Relaxed structures: amorphous Si81Ca19 oxynitride with 35% N

A learned potential made each cell by melting and quenching, and DFT then relaxed it at 0 K.

A cell of the glass, with its volume free (Ca8N22O41Si33), relaxed in r2SCAN+rVV10:
104
Lattice="11.1111 0 0 0 11.1111 0 0 0 11.1111" pbc="T T T"
Si 1.786 9.201 0.046
Si 6.113 1.273 0.18
N 4.948 0.05 0.547
O 5.611 5.099 0.534
O 9.002 7.684 0.531
O 3.356 3.642 0.558
N 0.297 9.697 0.609
Si 3.287 11.039 0.587
O 10.541 1.049 0.732
O 6.761 9.159 0.71
Ca 0.791 4.504 1.238
O 2.723 1.248 1.357
O 7.168 1.53 1.383
Si 7.723 8.073 1.413
O 2.851 9.615 1.356
Si 3.253 2.697 1.943
O 10.207 3.349 1.922
O 6.826 6.867 1.92
Si 5.71 5.721 2.04
Si 10.408 1.824 2.161
Ca 2.644 7.488 2.319
O 4.828 2.516 2.407
O 4.272 6.079 2.611
O 8.421 8.752 2.734
O 0.85 6.088 2.794
O 9.237 0.862 2.877
Si 7.625 1.066 2.866
N 2.285 3.464 3.031
O 6.386 4.604 3.008
Ca 10.681 9.96 3.032
O 7.025 10.775 3.345
O 0.46 1.5 3.354
Si 5.821 3.202 3.513
Si 7.465 9.344 3.93
N 7.094 2.213 3.992
Si 1.194 2.825 4.125
O 6.036 8.665 4.078
Si 0.233 5.734 4.252
O 3.445 8.165 4.323
O 9.88 6.575 4.403
N 0.03 3.977 4.685
Ca 3.37 5.443 4.78
O 4.895 3.439 4.862
O 0.639 9.675 5.011
Si 4.856 8.181 5.069
N 8.495 9.044 5.28
N 1.31 6.264 5.441
O 5.442 6.628 5.37
Ca 2.799 10.268 5.41
O 2.064 2.387 5.531
Si 7.737 2.077 5.598
Si 9.228 7.468 5.613
O 8.121 0.496 5.67
O 4.376 0.843 5.795
Si 4.883 2.315 6.064
N 8.722 3.269 6.141
Si 10.353 3.581 6.206
O 8.036 6.47 6.178
O 4.63 9.12 6.382
Si 8.579 10.288 6.502
Si 6.492 6.308 6.579
Si 0.24 9.401 6.599
O 6.426 2.135 6.66
N 10.493 7.836 6.718
Si 0.408 6.454 6.801
N 11.082 2.176 7.052
Si 1.67 2.299 7.144
O 3.701 5.801 7.15
N 10.152 10.561 7.05
O 4.203 3.111 7.308
O 6.15 4.879 7.34
N 10.724 4.928 7.313
N 1.655 9.584 7.588
O 6.141 7.411 7.684
Ca 5.252 10.958 7.678
Si 4.519 4.637 7.809
O 2.438 1.023 7.85
N 7.503 10.014 7.852
Si 10.339 0.925 7.992
O 1.874 3.615 8.14
Ca 7.884 3.426 8.241
O 1.344 6.484 8.236
Ca 3.498 7.874 8.293
N 8.83 1.357 8.604
Si 0.768 4.72 8.58
Si 6.783 8.574 8.593
Si 1.737 10.869 8.733
Si 8.153 11.07 9.204
N 0.274 0.427 9.307
O 8.033 7.849 9.324
O 4.44 4.654 9.418
N 5.397 9.09 9.432
O 10.642 7.732 9.639
Si 0.83 6.801 9.922
N 6.737 0.278 10.065
N 0.535 5.147 10.163
Si 9.3 8.403 10.204
N 9.217 10.122 10.197
N 2.604 10.469 10.183
O 5.626 2.677 10.627
N 2.066 7.597 10.724
Si 5.877 10.003 10.745
Si 10.678 10.905 10.791
Si 4.72 4.022 10.867

A cell of the glass, with its volume free (Ca7N22O40Si33), relaxed in r2SCAN+rVV10:
102
Lattice="11.2451 0 0 0 11.2451 0 0 0 11.2451" pbc="T T T"
O 7.56 0.69 0.062
Si 7.235 7.843 0.06
O 9.916 11.038 0.115
O 8.16 6.513 0.23
O 8.092 9.231 0.191
N 8.37 3.416 0.556
Si 0.723 7.895 0.65
O 10.736 6.847 0.771
Si 1.044 1.773 1.041
N 0.024 3.166 0.983
Si 3.308 9.016 1.015
N 2.796 10.596 0.967
Si 5.269 4.946 1.317
O 0.095 9.279 1.251
O 4.477 3.491 1.476
N 2.173 7.777 1.488
O 6.508 7.842 1.474
Si 10.529 10.594 1.559
N 4.376 6.249 1.946
O 0.276 0.615 2.117
N 2.167 2.443 2.115
Si 7.747 3.683 2.102
Si 0.992 3.791 2.335
O 6.621 4.826 2.282
O 4.354 8.964 2.289
O 7.1 2.242 2.411
Si 5.285 7.606 2.442
N 1.558 5.297 2.511
Si 2.738 6.455 2.466
O 9.444 10.341 2.714
Si 3.779 2.723 2.798
O 9.01 4.009 3.053
N 4.683 1.371 3.349
Si 6.321 1.485 3.611
Ca 3.395 10.707 3.747
N 0.23 3.177 3.815
O 7.217 0.124 3.871
Si 0.262 1.428 3.972
O 3.636 3.79 4.009
O 3.069 6.893 4.05
O 5.688 7.58 3.991
Si 8.837 11.154 4.036
N 9.777 1.352 4.096
Si 9.768 3.152 4.225
O 6.775 2.41 4.949
Ca 1.827 4.936 4.859
N 1.344 0.695 4.987
Si 4.355 7.492 5.003
Ca 9.857 8.025 5.084
O 9.031 10.132 5.263
N 3.898 9.057 5.435
O 0.576 7.018 5.473
Ca 5.18 4.122 5.612
N 9.254 3.623 5.721
Si 7.938 2.767 6.102
N 4.806 6.373 6.138
Si 1.975 1.188 6.481
O 2.373 2.832 6.533
N 3.184 0.022 6.946
Si 1.235 6.976 6.944
Si 3.353 9.474 6.933
O 8.949 8.195 7.128
Ca 7.681 10.111 7.11
O 8.033 1.381 7.154
O 6.837 3.42 7.197
N 2.266 5.633 7.202
Si 4.051 5.941 7.54
N 2.023 8.451 7.546
Si 2.624 3.998 7.776
O 5.609 0.933 7.904
N 4.301 4.283 7.879
O 1.103 1.221 7.976
O 11.186 6.864 7.953
Si 6.775 2.027 8.053
Si 4.229 0.116 8.312
Si 10.015 7.937 8.271
N 4.545 9.642 8.345
O 10.907 9.323 8.571
O 4.239 6.975 8.793
Si 1.218 8.873 8.995
Ca 10.598 0.348 9.102
O 8.471 10.695 9.174
Si 1.935 1.879 9.321
N 2.06 3.495 9.268
Si 4.804 8.318 9.471
N 3.475 0.948 9.628
O 6.874 2.455 9.607
O 1.836 10.22 9.569
O 9.454 7.462 9.683
O 6.364 8.069 9.943
O 9.565 2.263 10.094
Ca 4.472 3.52 10.1
O 1.074 7.916 10.295
O 10.105 4.93 10.405
N 1.219 1.142 10.739
Si 2.5 11.18 10.717
Si 7.995 2.158 10.756
Si 8.398 10.636 10.77
Si 9.654 6.406 10.883
O 4.031 8.597 10.862
O 5.602 5.074 11.028
Si 9.985 3.52 11.185

A cell of the glass, with its volume free (Ca8N22O41Si33), relaxed in r2SCAN+rVV10:
104
Lattice="11.2415 0 0 0 11.2415 0 0 0 11.2415" pbc="T T T"
N 1.648 9.499 0.019
N 5.798 6.873 0.096
O 10.055 8.976 0.183
O 8.301 10.89 0.322
Si 8.916 1.014 0.828
O 0.504 7.102 0.778
Si 10.763 2.93 0.897
O 3.731 10.866 0.935
O 5.138 2.072 0.957
O 7.733 2.088 1.121
Si 6.423 3.047 1.082
O 3.982 5.01 1.139
O 1.036 2.254 1.217
Si 2.787 9.536 1.249
Ca 1.556 5.338 1.366
Si 5.371 7.581 1.573
Si 4.42 0.855 1.766
N 3.763 8.146 1.847
O 6.293 8.898 1.946
O 9.695 0.742 2.229
O 10.035 3.362 2.203
Ca 8.683 8.359 2.398
O 5.655 0.253 2.625
O 3.242 1.612 2.568
O 6.588 3.846 2.551
O 5.771 6.456 2.714
Si 1.701 2.17 2.777
O 8.391 5.963 2.79
O 2.139 9.623 2.8
Si 6.922 5.392 3.196
Si 6.073 10.008 3.194
N 1.871 3.684 3.408
Si 10.576 0.279 3.512
Si 3.39 8.71 3.457
Ca 8.535 2.588 3.577
Ca 4.103 4.229 3.59
O 10.196 9.895 3.584
N 0.838 0.99 3.723
N 0.158 5.847 3.72
N 7.537 9.995 3.882
Si 9.731 5.831 4.074
N 4.701 9.543 4.126
Si 1.153 4.742 4.526
Ca 0.396 8.265 4.5
N 9.421 7.425 4.635
O 9.457 0.618 4.728
O 6.317 5.106 4.667
O 2.736 7.952 4.724
Si 8.877 10.295 4.701
N 9.113 4.451 4.775
O 2.579 5.512 5.095
Si 1.512 0.426 5.3
N 3.178 0.349 5.375
O 4.781 3.237 5.599
Si 4.143 10.288 5.597
O 0.654 10.356 5.615
O 0.623 4.074 5.935
Si 6.072 4.107 5.963
Si 2.529 6.877 6.041
O 7.366 3.114 6.142
O 9.062 9.561 6.134
Si 8.921 7.865 6.157
Si 8.881 3.79 6.263
O 1.154 1.589 6.462
O 7.414 7.313 6.465
O 9.883 2.555 6.633
N 1.069 7.312 6.666
Si 0.217 2.87 6.957
N 4.62 9.725 7.007
Ca 3.5 2.024 7.055
N 3.763 6.96 7.21
N 5.87 5.181 7.273
O 8.848 4.813 7.504
N 9.772 7.474 7.58
Ca 10.855 10.214 7.647
O 3.183 4.313 7.718
Si 6.758 6.574 7.744
Si 4.336 5.516 7.947
Si 4.394 8.416 7.98
Si 0.187 7.203 8.065
Si 9.279 6.055 8.451
N 0.453 3.046 8.605
N 5.786 7.679 8.649
O 1.603 10.821 8.796
N 10.876 5.806 9.006
N 7.772 6.348 9.179
O 9.379 10.374 9.196
N 0.64 8.321 9.323
O 3.428 8.817 9.262
Si 3.121 3.978 9.377
O 3.255 2.394 9.49
Si 1.962 9.434 9.524
Si 0.327 4.385 9.587
N 4.356 5.145 9.639
Si 6.768 7.462 10.036
Ca 1.348 1.349 10.075
O 1.863 4.674 10.158
Si 8.874 9.744 10.524
O 7.625 8.702 10.606
O 10.938 4.148 11.104
Si 0.316 8.33 11.064
O 10.081 1.728 11.189
O 6.3 4.2 11.235
Si 5.029 5.298 11.179

A cell of the glass, with its volume free (Ca8N22O41Si33), relaxed in r2SCAN+rVV10:
104
Lattice="10.895 0 0 0 10.895 0 0 0 10.895" pbc="T T T"
O 6.488 0.538 0.145
N 10.422 6.879 0.073
O 6.24 3.853 0.157
N 10.468 9.964 0.163
Si 9.692 8.472 0.342
O 4.724 8.741 0.264
O 9.888 4.131 0.387
O 1.318 5.193 0.756
Si 9.197 2.774 0.918
Si 10.648 5.44 0.943
Si 2.83 4.619 0.996
O 1.638 0.662 1.148
Ca 2.814 7.398 1.197
Si 0.051 0.217 1.281
O 10.224 1.663 1.479
O 4.334 0.113 1.553
Si 5.865 0.703 1.663
O 2.628 3.115 1.691
N 8.719 8.168 1.713
Si 6.428 3.668 1.764
Ca 6.382 8.445 1.804
Si 2.818 0.045 2.045
N 8.017 3.101 2.107
N 5.539 2.284 2.256
O 2.264 9.385 2.313
O 10.059 5.745 2.411
N 6.895 10.647 2.607
N 3.019 5.276 2.665
Si 9.655 7.282 2.824
O 10.84 10.537 2.846
N 6.022 5.012 2.898
O 0.307 7.892 2.892
O 4.573 7.31 3.003
Si 2.524 3.646 3.308
Si 4.475 5.67 3.346
Si 0.929 9.298 3.371
O 2.802 0.676 3.579
Si 8.163 2.825 3.823
O 4.537 9.643 3.836
Si 7.973 10.839 3.802
Si 5.2 2.447 3.923
N 1.051 3.496 4.122
O 9.101 4.071 4.208
N 3.808 3.218 4.328
N 8.69 1.322 4.398
N 9.021 7.016 4.405
Si 4.752 8.168 4.428
Si 3.942 0.044 4.593
O 6.373 8.01 4.612
O 5.218 1.02 4.71
N 6.623 3.148 4.697
Si 6.317 4.834 4.669
O 8.393 9.601 4.749
Ca 0.343 1.116 4.756
N 1.182 9.656 4.932
Si 9.134 5.416 5.079
N 4.829 5.634 5.149
Si 7.911 8.091 5.235
N 3.489 7.9 5.537
Si 1.018 4.311 5.576
O 7.513 5.461 5.599
O 2.206 5.433 5.717
Si 2.298 9.19 6.07
N 3.447 10.53 6.134
N 10.394 4.969 6.212
Si 3.492 6.326 6.183
O 1.585 3.158 6.738
Ca 3.889 3.259 6.691
O 7.871 7.868 6.811
Ca 7.735 1.506 6.865
O 6.17 10.703 6.949
O 10.795 1.165 7.234
Si 4.636 10.683 7.35
O 8.329 3.621 7.43
N 1.655 8.89 7.564
Si 9.696 4.38 7.705
Si 0.748 2.348 7.914
Ca 7.024 5.6 7.875
N 3.34 6.407 7.916
O 4.093 1.206 8.038
Si 2.078 7.529 8.405
N 5.063 4.32 8.514
Ca 6.941 8.943 8.483
O 4.608 9.467 8.493
O 10.758 3.528 8.577
O 9.227 5.696 8.631
O 0.673 6.703 8.591
Ca 10.574 10.189 8.627
O 8.146 0.074 8.877
O 6.481 2.122 9.027
O 1.775 1.828 9.066
Si 4.441 5.79 9.235
O 5.718 6.841 9.169
Si 10.145 6.853 9.318
O 9.248 8.281 9.443
Si 3.26 1.306 9.465
Si 5.452 3.23 9.723
Si 7.477 1.13 9.884
O 2.627 8.12 9.881
Si 3.846 9.249 9.939
O 3.137 10.72 10.079
O 4.146 2.366 10.297
O 8.598 2.101 10.482
N 3.759 5.44 10.774

A cell of the glass, with its volume free (Ca8N22O41Si33), relaxed in r2SCAN+rVV10:
104
Lattice="11.1462 0 0 0 11.1462 0 0 0 11.1462" pbc="T T T"
Si 4.991 6.56 0.11
N 1.438 6.238 0.236
N 3.824 7.68 0.319
Ca 0.398 4.158 0.355
O 7.696 4.645 0.444
N 3.426 0.83 0.567
Si 3.216 9.221 0.687
O 10.373 7.716 0.856
Si 8.222 2.819 0.995
Si 3.256 2.378 1.05
Si 7.117 6.016 1.096
O 1.675 8.895 1.133
Si 0.843 7.488 1.209
O 5.553 5.702 1.395
N 6.946 1.985 1.592
N 9.673 3.265 1.642
O 1.813 2.855 1.725
O 3.977 9.766 2.025
O 4.38 2.782 2.129
O 8.001 6.84 2.09
Si 5.75 2.139 2.756
O 0.901 7.122 2.816
O 0.441 1.07 3.109
Si 1.224 2.514 3.226
O 5.426 0.546 3.28
Si 9.795 3.68 3.268
Si 4.702 10.222 3.381
Si 8.607 6.722 3.636
N 0.279 3.81 3.75
O 5.715 8.949 3.795
O 0.534 9.633 3.793
N 6.072 3.378 3.934
N 8.765 5.028 3.853
N 9.687 7.885 4.031
Si 0.183 8.045 4.027
O 2.475 2.175 4.225
N 4.799 6.144 4.189
Si 0.265 11.119 4.285
N 8.78 2.68 4.371
Ca 2.406 5.972 4.45
Si 7.595 3.914 4.542
O 7.353 7.211 4.607
Si 5.717 7.469 4.579
O 3.703 10.241 4.687
O 9.848 0.131 4.803
Si 5.247 4.641 4.842
Ca 8.234 9.516 5.008
O 0.994 7.486 5.295
Si 9.149 1.483 5.496
O 1.164 0.381 5.577
O 3.901 4.136 5.626
O 6.739 4.761 5.747
Si 2.192 1.645 5.766
O 7.78 0.742 5.979
Ca 10.927 4.189 6.019
O 5.607 7.708 6.207
Si 4.086 10.569 6.244
N 3.603 1.032 6.546
N 5.794 10.346 6.578
O 9.941 2.187 6.671
N 1.618 2.889 6.718
O 2.026 5.486 6.831
Si 2.807 4.083 6.912
O 8.736 8.992 7.138
Si 6.765 0.428 7.197
Ca 7.603 6.645 7.182
O 9.968 5.792 7.25
Ca 0.647 7.237 7.433
Si 5.416 8.826 7.4
N 3.741 9.279 7.377
O 5.96 1.766 7.641
Si 4.33 1.866 7.865
O 1.302 9.578 8.079
N 3.854 3.505 8.185
Ca 11.123 2.141 8.474
Si 8.77 9.883 8.48
O 10.125 10.847 8.54
O 7.572 11.037 8.513
N 6.215 8.209 8.677
Si 2.751 9.074 8.72
Si 9.723 5.351 8.814
N 8.064 5.032 8.911
O 2.413 7.492 9.057
O 4.086 0.998 9.216
Si 0.43 10.435 9.2
O 10.734 4.194 9.348
O 10.194 6.784 9.551
N 1.25 0.662 9.678
Si 4.263 4.039 9.759
N 8.583 8.917 9.939
O 5.835 3.591 10.001
Si 7.428 3.985 9.981
N 4.132 5.687 10.073
Si 6.867 8.655 10.135
Si 2.836 0.409 10.222
O 0.042 9.193 10.167
N 3.134 9.852 10.194
O 8.201 2.599 10.467
Si 2.748 6.696 10.471
Si 10.01 8.131 10.465
Ca 5.913 0.712 10.914
O 3.265 3.382 10.874
O 6.645 7.068 10.976
O 6.221 9.733 11.084

A cell of the glass, with its volume free (Ca7N22O40Si33), relaxed in r2SCAN+rVV10:
102
Lattice="11.0478 0 0 0 11.0478 0 0 0 11.0478" pbc="T T T"
N 7.825 10.47 0.009
O 2.118 10.325 0.075
Si 4.743 2.447 0.343
O 9.774 1.266 0.559
Si 9.323 10.738 0.676
O 2.772 6.337 1.014
Si 6.306 5.218 1.117
Si 4.273 7.038 1.127
Ca 2.077 1.285 1.167
N 5.371 3.817 1.151
N 10.197 3.936 1.293
O 5.362 10.824 1.25
O 4.12 8.615 1.497
Si 9.354 5.49 1.588
Si 9.648 2.385 1.705
O 4.306 1.882 1.92
N 5.433 6.339 2.028
N 7.739 5.13 2.143
O 8.075 2.447 2.166
Si 4.943 9.743 2.348
N 9.279 10.379 2.343
O 10.238 6.462 2.463
Si 4.881 3.25 2.66
O 1.09 10.637 2.803
O 6.424 9.175 2.892
Ca 1.326 6.35 3.047
N 10.513 1.807 3.085
Si 7.748 3.704 3.138
Si 10.589 0.058 3.304
Si 7.952 9.849 3.339
O 3.843 10.33 3.361
O 3.676 3.916 3.53
O 6.192 3.434 3.664
O 1.016 3.959 3.72
N 2.408 1.514 3.936
Ca 6.598 6.92 3.888
Si 2.383 10.93 3.876
O 8.502 8.404 4.027
O 7.389 0.049 4.178
Si 2.401 3.1 4.208
Si 10.638 3.129 4.204
N 9.028 3.945 4.281
O 2.804 7.529 4.364
O 10.338 10.541 4.739
Si 9.64 7.988 5.163
O 2.045 10.038 5.225
N 0.321 7.78 5.272
Si 1.964 8.383 5.4
Si 7.231 0.746 5.669
Si 8.571 4.862 5.75
O 8.659 1.545 5.785
N 0.027 2.818 5.826
O 2.647 3.556 5.782
N 9.478 6.33 5.781
O 6.03 1.796 5.926
N 6.937 5.35 5.881
Ca 5.086 3.74 6.059
O 9.211 8.985 6.391
Si 11.018 6.519 6.492
O 0.928 5.242 6.644
Si 9.647 2.373 6.748
Si 1.287 3.638 6.71
O 6.831 7.918 6.687
N 6.983 10.644 6.831
Ca 10.927 10.573 6.778
O 8.972 3.865 7.001
O 2.244 8.228 7.029
Si 7.748 9.239 7.111
Si 6.841 6.375 7.243
O 11.028 7.288 7.932
N 10.246 1.407 7.952
Ca 5.557 0.963 8.074
O 4.409 2.974 8.065
O 5.425 6.116 8.059
N 1.623 3.043 8.286
O 8.008 6.256 8.396
Si 1.333 8.067 8.409
O 8.272 9.13 8.639
O 0.962 9.701 8.739
Si 0.233 2.189 8.982
Si 3.215 3.309 9.118
Si 5.036 5.786 9.616
O 10.376 3.347 9.696
N 3.509 4.988 9.66
N 2.09 7.476 9.709
N 5.8 10.018 9.688
Si 7.336 9.247 9.933
O 0.815 1.064 10.023
Si 7.93 6.286 10.025
Ca 3.689 9.156 10.158
Si 0.823 10.472 10.21
N 6.524 5.353 10.444
Si 2.301 6.004 10.434
N 3.337 2.366 10.523
O 4.669 7.136 10.542
O 5.967 1.596 10.637
O 7.517 7.775 10.605
Si 10.521 4.53 10.744
O 0.98 5.099 10.658
N 9.313 5.759 10.866
O 10.489 9.964 10.893
Si 6.236 0.014 10.962
